Relaxed surfaces of SmPtCd (P-62m)

Miller indices refer to the conventional cell with roughly a = 7.5 Å, c = 3.9 Å. A slab's termination, or an adsorbate's site, needn't be the most stable one. Unless it was free, the lattice is the bulk crystal's, which may come from another functional.

A (11-21) slab (12 Cd, 12 Pt and 12 Sm atoms), relaxed in r2SCAN with the first 18 atoms held:
36
Lattice="8.5869 0 0 -1.5049 8.454 0 0 0 25.0977" pbc="T T F"
Cd 0.076 0.09 10.505
Pt 1.859 2.219 10.484
Sm 5.081 6.066 11.006
Cd 4.497 2.765 11.161
Cd 1.935 4.912 11.161
Sm 7.72 3.118 11.6
Sm 1.717 8.147 11.6
Pt 6.152 0.511 11.86
Pt -0.575 6.147 11.86
Pt 3.718 4.438 13.237
Cd 1.935 2.309 13.259
Sm 6.94 8.285 13.759
Cd 6.356 4.985 13.915
Cd 3.794 7.131 13.915
Sm 5.081 1.912 14.353
Sm 0.992 5.338 14.353
Pt 8.011 2.73 14.614
Pt 1.284 8.366 14.614
Cd 5.253 6.27 7.71
Pt 6.976 8.327 7.821
Cd 2.604 0.506 8.333
Cd 0.042 2.653 8.333
Sm 3.248 3.877 8.447
Sm 5.901 0.843 8.941
Sm -0.205 5.958 8.941
Pt 6.125 3.898 9.108
Pt 2.765 6.713 9.108
Pt 5.612 6.699 16.018
Cd 3.821 4.561 16.109
Sm 1.783 2.128 16.403
Cd 7.277 0.87 16.824
Cd -0.419 7.317 16.824
Sm 6.966 4.172 16.951
Sm 2.887 7.589 16.951
Pt 4.733 2.065 17.096
Pt 1.203 5.022 17.096

A (20-21) slab (30 Cd, 30 Pt and 30 Sm atoms), relaxed in r2SCAN with the first 28 atoms held:
90
Lattice="11.0283 0 0 -5.2384 14.2703 0 0 0 28.1615" pbc="T T F"
Sm 7.913 1.264 12.022
Pt -1.172 3.618 11.964
Sm 5.294 8.399 12.022
Pt -3.791 10.753 11.964
Cd 2.388 6.918 12.811
Cd -0.231 14.053 12.811
Sm -0.786 6.168 13.599
Sm -3.405 13.303 13.599
Pt 7.237 6.705 13.657
Pt 4.618 13.84 13.657
Cd 3.013 2.134 14.1
Pt 5.79 2.125 14.081
Cd 7.902 3.929 14.061
Sm 4.729 5.017 14.081
Cd 0.393 9.269 14.1
Pt 3.171 9.261 14.081
Cd 5.283 11.064 14.061
Sm 2.109 12.152 14.081
Pt 1.723 4.681 14.504
Pt -0.896 11.816 14.504
Sm -0.221 2.327 14.562
Sm -2.84 9.462 14.562
Cd 7.902 0.845 15.351
Cd 5.283 7.98 15.351
Sm 4.729 0.095 16.14
Sm 2.109 7.23 16.14
Pt 1.723 0.633 16.198
Pt -0.896 7.768 16.198
Cd 7.573 4.874 7.863
Sm 4.413 3.996 8.72
Sm 1.865 11.151 8.723
Pt 1.542 4.438 8.848
Cd 5.523 7.144 8.801
Cd 8.153 0.039 8.869
Cd 2.056 1.654 8.896
Cd -0.568 8.831 8.903
Pt -1.024 11.593 8.854
Pt 10.817 0.029 9.135
Sm 9.967 2.808 9.144
Pt 8.215 7.207 9.106
Sm 7.28 9.974 9.131
Pt 6.941 2.584 9.417
Pt 4.301 9.603 9.538
Sm 5.046 0.142 9.579
Sm 2.396 7.276 9.588
Cd -0.571 5.866 10.094
Cd -3.165 13.012 10.09
Sm 4.708 12.252 11.029
Sm 7.318 5.116 11.068
Pt 4.332 5.639 11.074
Pt 1.72 12.772 11.084
Pt 2.923 1.009 11.497
Pt 0.285 8.122 11.512
Cd 0.156 1.08 11.638
Cd 5.028 2.856 11.554
Sm 1.841 3.935 11.563
Cd -2.481 8.227 11.623
Cd 2.368 10 11.577
Sm -0.791 11.072 11.561
Cd -0.262 4.989 16.539
Cd -2.882 12.113 16.523
Cd 5.904 3.174 16.607
Sm 7.64 6.058 16.603
Cd 3.3 10.343 16.586
Pt 6.095 10.265 16.647
Sm 5.01 13.206 16.598
Pt 8.71 3.124 16.666
Sm 2.685 3.407 17.092
Pt 4.63 5.744 17.08
Sm 0.068 10.557 17.136
Pt 2.004 12.881 17.087
Cd -0.208 1.946 18.088
Cd -2.817 9.097 18.051
Sm 7.638 1.097 18.584
Sm 5.047 8.243 18.572
Pt 2.092 8.794 18.627
Pt 4.613 1.726 18.742
Sm -0.412 7.152 19.028
Pt -1.942 11.551 19.028
Sm -3.091 14.209 19.022
Pt 0.669 4.427 19.052
Cd 8.943 4.22 19.261
Pt 7.534 6.654 19.31
Cd 6.298 11.312 19.263
Cd 0.09 13.275 19.295
Pt 4.857 13.732 19.312
Sm 5.621 4.442 19.437
Cd 2.753 6.126 19.354
Sm 2.949 11.544 19.447
Cd 2.651 3.052 20.305

A (10-11) slab (12 Cd, 12 Pt and 12 Sm atoms), relaxed in r2SCAN with the first 14 atoms held:
36
Lattice="7.6007 0 0 3.8004 7.7001 0 0 0 28.7982" pbc="T T F"
Cd 10.436 7.308 12.013
Pt 7.601 6.861 12.284
Sm 4.521 2.073 12.853
Pt 7.601 2.073 12.853
Pt 3.8 4.985 13.422
Cd 6.636 4.538 13.694
Sm 5.34 7.493 14.237
Cd 1.93 3.11 14.561
Sm 9.141 6.427 14.885
Cd 6.636 1.681 15.428
Pt 3.8 1.234 15.699
Sm 4.521 4.146 16.269
Pt 7.601 4.146 16.269
Pt 3.8 7.058 16.838
Cd 5.812 6.513 7.847
Sm 1.442 2.3 8.308
Cd 2.892 5.219 8.58
Pt 7.712 4.81 9.033
Pt 3.826 7.681 9.344
Sm 8.409 7.687 9.543
Pt 3.699 2.846 10.035
Cd 6.529 2.486 10.193
Sm 5.353 5.399 10.858
Cd 1.906 0.983 11.184
Sm 9.125 4.313 11.507
Cd 6.658 6.609 17.082
Sm 1.548 1.907 17.605
Cd 9.501 5.242 17.945
Sm 5.348 0.783 18.356
Cd 6.49 3.74 18.895
Pt 3.678 3.385 19.116
Sm 4.598 6.263 19.547
Pt 7.58 6.251 19.722
Pt 7.767 1.476 19.987
Cd 2.915 0.996 20.566
Sm 9.005 3.944 20.787

A (11-20) slab (9 Cd, 9 Pt and 9 Sm atoms), relaxed in r2SCAN with the first 9 atoms held:
27
Lattice="3.9954 0 0 0 13.1648 0 0 0 25.9552" pbc="T T F"
Cd 1.998 4.911 11.53
Cd 1.998 8.254 11.53
Pt 1.998 2.194 12.495
Pt 0 6.582 12.495
Pt 1.998 10.971 12.495
Sm 0 0 13.215
Sm 0 3.915 14.035
Sm 0 9.25 14.035
Cd 1.998 6.582 14.425
Cd 1.998 1.697 7.749
Cd 1.998 11.468 7.749
Pt 0 0 8.731
Pt 1.998 4.339 8.83
Pt 1.998 8.826 8.83
Sm 0 6.582 9.391
Sm 0 2.708 10.216
Sm 0 10.456 10.216
Cd 1.998 0 10.643
Cd 1.998 1.665 15.295
Cd 1.998 11.5 15.295
Pt 0 0 16.336
Pt 1.998 4.387 16.379
Pt 1.998 8.778 16.379
Sm 0 6.582 16.928
Sm 0 2.757 17.632
Sm 0 10.407 17.632
Cd 1.998 0 18.227
